Relaxed structures: Fm-3m Pt(100) on I4/mmm PbF4(001)

5 cells of Pt(100) on 2 of PbF4(001), with [031] along [110]; the film is strained by −2.7% and −2.7% in the plane and +4.0% along its normal. The learned potential PET-MAD placed the film on the substrate, for up to three pairs of terminations. DFT then relaxed up to 6 Å on each side of the interface, with the rest of the substrate held and the rest of the film rigid, and the same atoms of each slab alone.

The interface (F40Pb10Pt30), relaxed in r2SCAN+rVV10:
80
Lattice="4.2807 4.2807 0 -4.2807 4.2807 0 0 0 44.8" pbc="T T F"
F -0.01 4.284 6.614
F 4.27 4.284 6.614
F -0.007 2.141 8.528
F -2.145 4.276 8.528
F 2.136 4.276 8.528
F -0.007 6.421 8.528
Pb -0.004 4.282 8.569
Pb 4.277 4.282 8.569
F 0.001 0.005 10.54
F 0.001 4.285 10.54
F -2.139 2.143 10.591
F 2.142 2.143 10.591
Pb -2.14 2.14 12.564
F 0 2.14 12.564
Pb 2.14 2.14 12.564
F -2.14 4.281 12.564
F 2.14 4.281 12.564
F 0 6.421 12.564
F 0 0 14.428
F 0 4.281 14.428
F -2.14 2.14 14.545
F 2.14 2.14 14.545
Pb 0 0 16.409
F 0 2.14 16.409
F -2.14 4.281 16.409
Pb 0 4.281 16.409
F 2.14 4.281 16.409
F 0 6.421 16.409
F -2.14 2.14 18.274
F 2.14 2.14 18.274
F 0 0 18.391
F 0 4.281 18.391
Pb -2.14 2.14 20.255
F 0 2.14 20.255
Pb 2.14 2.14 20.255
F -2.14 4.281 20.255
F 2.14 4.281 20.255
F 0 6.421 20.255
F -0.204 4.271 21.914
F 2.096 2.301 22.256
F -4.02 4.296 22.294
F 2.1 6.266 22.255
Pb 0.918 4.345 23.716
Pb -3.417 4.354 24.215
F -1.369 4.446 24.521
F 0.765 2.091 24.681
F 0.937 6.626 24.715
F 3.215 4.264 24.966
F -3.142 4.383 26.525
F 0.893 4.372 26.494
Pt 2.401 4.042 27.988
Pt -0.429 4.838 28.04
Pt 1.383 1.582 28.067
Pt -1.168 2.291 28.138
Pt 0.545 7.284 28.068
Pt -1.131 6.541 30.039
Pt -0.309 0.545 30.055
Pt 0.583 3.127 30.059
Pt -2.008 3.992 30.073
Pt 1.42 5.69 30.086
Pt -1.14 2.262 32.115
Pt 2.283 3.97 32.086
Pt -0.28 4.829 32.084
Pt -2.847 5.689 32.072
Pt 0.565 7.407 32.086
Pt -0.285 0.554 34.125
Pt 0.572 3.123 34.125
Pt -1.997 3.979 34.125
Pt 1.428 5.691 34.125
Pt -1.141 6.547 34.125
Pt -1.142 2.266 36.164
Pt 2.283 3.978 36.164
Pt -0.286 4.835 36.164
Pt -2.854 5.691 36.164
Pt 0.571 7.403 36.164
Pt -0.285 0.555 38.155
Pt 0.571 3.123 38.155
Pt -1.998 3.979 38.155
Pt 1.427 5.692 38.155
Pt -1.142 6.548 38.155

The strained slab of Fm-3m Pt(100) alone (Pt30), relaxed in r2SCAN+rVV10:
30
Lattice="4.2807 4.2807 0 -4.2807 4.2807 0 0 0 24" pbc="T T F"
Pt -1.133 2.271 6.964
Pt 2.291 3.983 6.965
Pt -0.277 4.839 6.964
Pt -2.846 5.695 6.964
Pt 0.579 7.408 6.965
Pt -0.276 0.558 8.95
Pt 0.58 3.126 8.95
Pt -1.132 6.551 8.95
Pt -1.989 3.983 8.95
Pt 1.436 5.695 8.95
Pt -1.131 2.269 10.977
Pt 2.294 3.981 10.977
Pt -0.275 4.837 10.977
Pt -2.843 5.694 10.977
Pt 0.581 7.406 10.977
Pt -0.273 0.555 13.014
Pt 0.583 3.124 13.014
Pt -1.986 3.98 13.014
Pt 1.439 5.692 13.014
Pt -1.129 6.548 13.014
Pt -1.13 2.267 15.053
Pt 2.294 3.979 15.053
Pt -0.274 4.835 15.053
Pt -2.843 5.692 15.053
Pt 0.582 7.404 15.053
Pt -0.274 0.556 17.043
Pt 0.582 3.124 17.043
Pt -1.986 3.98 17.043
Pt 1.438 5.693 17.043
Pt -1.13 6.549 17.043
